Relaxed point defects in TaAuAg2Te4 (P-42m)

Each is one defect in a periodic cell, named by the atoms that it adds and removes. Nearby atoms may have rearranged, and its site needn't be the most stable one. Unless it was free, the lattice is the bulk crystal's, which may come from another functional.

One interstitial H atom (Ag12Au6HTa6Te24, charge -1), loosely relaxed in r2SCAN+rVV10:
49
Lattice="6.38 6.38 -6.1513 -6.38 -6.38 -6.1513 -12.76 6.38 0" pbc="T T T"
Ta -0.149 0.142 -12.222
H -1.177 1.167 -11.247
Te -4.802 1.584 -10.808
Te -8.007 4.831 -10.781
Au -6.365 0.026 -9.239
Au -12.665 6.289 -9.201
Au -6.421 6.371 -9.215
Te -11.192 -1.565 -7.69
Te -4.769 -1.546 -7.707
Te -1.525 1.535 -7.703
Te -7.951 1.595 -7.692
Te -4.8 4.81 -7.687
Te 1.551 4.774 -7.696
Te -1.593 7.953 -7.701
Te -14.376 1.564 -7.646
Te -11.123 4.755 -7.642
Te -7.929 7.994 -7.646
Ag -6.363 -3.186 -6.239
Ag -16.136 -0.065 -6.216
Ta -6.373 0.001 -6.164
Ta -0.009 6.372 -6.164
Ag 3.181 6.363 -6.211
Ag -6.309 9.774 -6.223
Ta -12.778 0 -6.141
Ag -9.576 0.021 -6.148
Ag -3.147 -0.007 -6.122
Ag -12.779 3.185 -6.133
Ag -6.377 3.204 -6.134
Ag 0.007 3.156 -6.112
Ta -12.733 6.353 -6.129
Ag -9.555 6.408 -6.126
Ta -6.379 6.387 -6.138
Ag -3.205 6.402 -6.127
Te -7.948 -1.59 -4.652
Te -17.513 1.613 -4.599
Te -11.198 1.57 -4.589
Te -4.799 1.568 -4.612
Te -7.948 4.817 -4.582
Te -1.579 4.81 -4.605
Te -4.835 8.012 -4.634
Te -7.989 11.126 -4.586
Te -14.28 4.832 -4.549
Te -11.21 7.904 -4.548
Au -6.396 -0.014 -3.085
Au -6.377 6.433 -3.063
Au -12.69 6.312 -2.776
Te -10.953 4.583 -1.75
Te -1.658 1.648 -1.684
Ag -6.418 3.207 -0.005

One interstitial H atom (Ag24Au12HTa12Te48, charge +1), loosely relaxed in r2SCAN+rVV10:
97
Lattice="6.38 6.38 -12.3025 -12.76 -6.38 -6.1513 -6.38 12.76 -6.1513" pbc="T T T"
Te -7.947 7.973 -19.985
Te -11.179 11.123 -19.957
Te -7.967 14.35 -19.971
Ag -6.488 3.238 -18.509
Ag -9.573 6.399 -18.455
Ta -6.378 6.392 -18.438
Ag -12.814 9.542 -18.433
Ag -6.364 9.579 -18.444
Ag -9.565 12.738 -18.443
Ta -6.378 12.761 -18.441
Ag -3.184 12.764 -18.441
Te -4.691 1.687 -17.124
Te -7.975 4.831 -16.889
Te -11.191 7.963 -16.906
Te -4.792 7.962 -16.9
Te -7.948 11.176 -16.896
Te -1.577 11.178 -16.905
Te -4.799 14.341 -16.903
Te -1.441 17.68 -16.821
Au -6.187 0.145 -15.374
Au -12.749 6.364 -15.373
Au -6.36 6.386 -15.359
Au 0.038 6.379 -15.356
Au -6.377 12.769 -15.372
Au -0.007 12.756 -15.369
H -5.027 1.251 -15.021
Te -7.982 1.568 -13.83
Te -11.163 4.806 -13.832
Te -4.792 4.797 -13.824
Te 1.617 4.81 -13.801
Te -14.326 7.945 -13.841
Te -1.562 7.942 -13.832
Te -7.955 7.952 -13.827
Te -11.186 11.182 -13.841
Te -4.803 11.178 -13.848
Te 1.58 11.188 -13.837
Te -1.602 14.317 -13.841
Ag -15.905 6.272 -12.362
Ta -12.76 -0.004 -12.285
Ag -9.584 -0.026 -12.292
Ta -6.387 -0.017 -12.285
Ag -12.74 3.188 -12.298
Ag -6.395 3.188 -12.299
Ag 0.006 3.198 -12.29
Ta -12.745 6.375 -12.288
Ag -9.559 6.378 -12.274
Ta -6.377 6.375 -12.283
Ag -3.177 6.377 -12.279
Ta 0.015 6.378 -12.276
Ag -12.763 9.57 -12.296
Ag -6.368 9.566 -12.3
Ag -0.001 9.571 -12.303
Ag -3.198 12.735 -12.285
Ta -6.387 12.754 -12.311
Ta -0.007 12.755 -12.293
Ag 3.205 6.395 -12.222
Te -4.806 1.568 -10.766
Te -11.179 7.965 -10.751
Te -4.794 7.959 -10.75
Te -7.977 11.166 -10.783
Te -4.807 14.338 -10.77
Te -7.968 -1.579 -10.736
Te -11.171 1.573 -10.749
Te -14.313 4.784 -10.74
Te -7.948 4.803 -10.73
Te -1.568 4.8 -10.739
Te 1.572 7.98 -10.73
Te -1.575 11.171 -10.748
Au -6.401 12.752 -9.273
Au -12.766 0.009 -9.219
Au -6.387 0.008 -9.216
Au -12.767 6.407 -9.212
Au -6.38 6.403 -9.205
Au -0.002 6.387 -9.207
Te -11.184 -1.569 -7.684
Te -7.966 1.574 -7.677
Te -1.584 1.581 -7.695
Te -11.177 4.816 -7.69
Te -4.808 4.808 -7.684
Te 1.564 4.789 -7.684
Te -7.949 7.983 -7.658
Te -1.576 7.962 -7.673
Te -4.831 11.156 -7.739
Ag -3.197 0.01 -6.156
Ta -6.35 12.782 -6.225
Ag -9.563 -0.013 -6.122
Ta -6.376 -0.001 -6.139
Ag -6.385 3.19 -6.15
Ag -0.024 3.188 -6.139
Ta -6.377 6.383 -6.132
Ag -3.187 6.371 -6.147
Ag -6.36 9.577 -6.097
Te -7.935 -1.576 -4.582
Te -4.797 1.585 -4.607
Te -1.583 4.803 -4.591
Te -4.785 7.947 -4.585
Te -1.608 1.547 -1.57

One interstitial H atom (Ag24Au12HTa12Te48, atomic moments summing to 0.7 μB), loosely relaxed in r2SCAN+rVV10:
97
Lattice="6.38 6.38 -12.3025 -12.76 -6.38 -6.1513 -6.38 12.76 -6.1513" pbc="T T T"
Te -7.946 7.984 -19.986
Te -11.144 11.047 -19.985
Te -7.97 14.324 -19.97
Ag -6.39 3.23 -18.507
Ag -9.557 6.392 -18.453
Ta -6.362 6.398 -18.457
Ag -9.568 12.679 -18.454
Ag -3.179 12.771 -18.453
Ta -12.749 6.372 -18.449
Ag -12.792 9.566 -18.431
Ag -6.347 9.577 -18.447
Ta -6.37 12.759 -18.444
Te -4.701 1.671 -17.025
Te -7.939 4.817 -16.919
Te -11.175 7.963 -16.917
Te -4.774 7.957 -16.91
Te -7.928 11.169 -16.892
Te -1.571 11.184 -16.915
Te -4.795 14.347 -16.913
Te -1.466 17.671 -16.798
Au -6.198 0.19 -15.361
Au -12.728 6.367 -15.385
Au -6.361 6.388 -15.375
Au 0.043 6.381 -15.387
Au -6.364 12.772 -15.372
Au 0.003 12.759 -15.374
Te -1.558 7.939 -13.855
Te -14.302 7.964 -13.875
Te -11.172 11.215 -13.894
H -5.408 0.971 -13.816
Te -8.094 1.621 -13.831
Te -11.153 4.808 -13.835
Te -4.824 4.787 -13.823
Te 1.614 4.808 -13.829
Te -7.946 7.967 -13.847
Te -4.79 11.189 -13.841
Te 1.592 11.187 -13.843
Te -1.579 14.321 -13.835
Ta -6.335 0.045 -12.39
Ag -15.906 6.361 -12.359
Ta -12.762 0.008 -12.298
Ag -9.566 -0.028 -12.274
Ag -12.75 3.201 -12.304
Ag -6.465 3.197 -12.297
Ag 0.006 3.193 -12.31
Ta -12.741 6.39 -12.308
Ag -9.562 6.408 -12.292
Ta -6.379 6.39 -12.293
Ag -3.181 6.369 -12.312
Ta 0.018 6.375 -12.301
Ag -12.736 9.591 -12.342
Ag -6.371 9.576 -12.305
Ag 0.007 9.563 -12.316
Ag -3.182 12.748 -12.278
Ta -6.372 12.764 -12.301
Ag 3.23 6.36 -12.248
Te -7.971 -1.596 -10.759
Te -11.175 1.587 -10.766
Te -4.776 1.605 -10.813
Te -14.322 4.815 -10.766
Te -1.566 4.803 -10.761
Te -11.184 7.984 -10.764
Te -4.783 7.966 -10.772
Te 1.585 7.96 -10.759
Te -7.953 11.185 -10.767
Te -1.557 11.169 -10.753
Te -4.797 14.342 -10.756
Te -7.963 4.842 -10.727
Au -6.374 0.009 -9.335
Au -12.767 0.033 -9.232
Au -12.76 6.405 -9.226
Au -6.376 6.432 -9.214
Au 0.001 6.39 -9.224
Au -6.383 12.764 -9.229
Te -11.168 -1.542 -7.719
Te -7.927 1.577 -7.737
Te -1.565 1.587 -7.692
Te -11.173 4.821 -7.698
Te -4.805 4.829 -7.696
Te 1.568 4.805 -7.685
Te -7.946 8 -7.661
Te -1.573 7.968 -7.689
Te -4.81 11.182 -7.693
Ag -9.541 0.017 -6.17
Ta -6.357 0.014 -6.183
Ag -3.18 0 -6.163
Ag -6.385 3.199 -6.172
Ta -12.711 -6.336 -6.147
Ag -0.007 3.197 -6.133
Ta -6.375 6.396 -6.14
Ag -3.188 6.39 -6.149
Ag -6.385 9.608 -6.091
Te -7.924 -1.561 -4.632
Te -4.789 1.592 -4.635
Te -1.58 4.816 -4.6
Te -4.792 7.963 -4.595
Te -1.579 1.571 -1.534
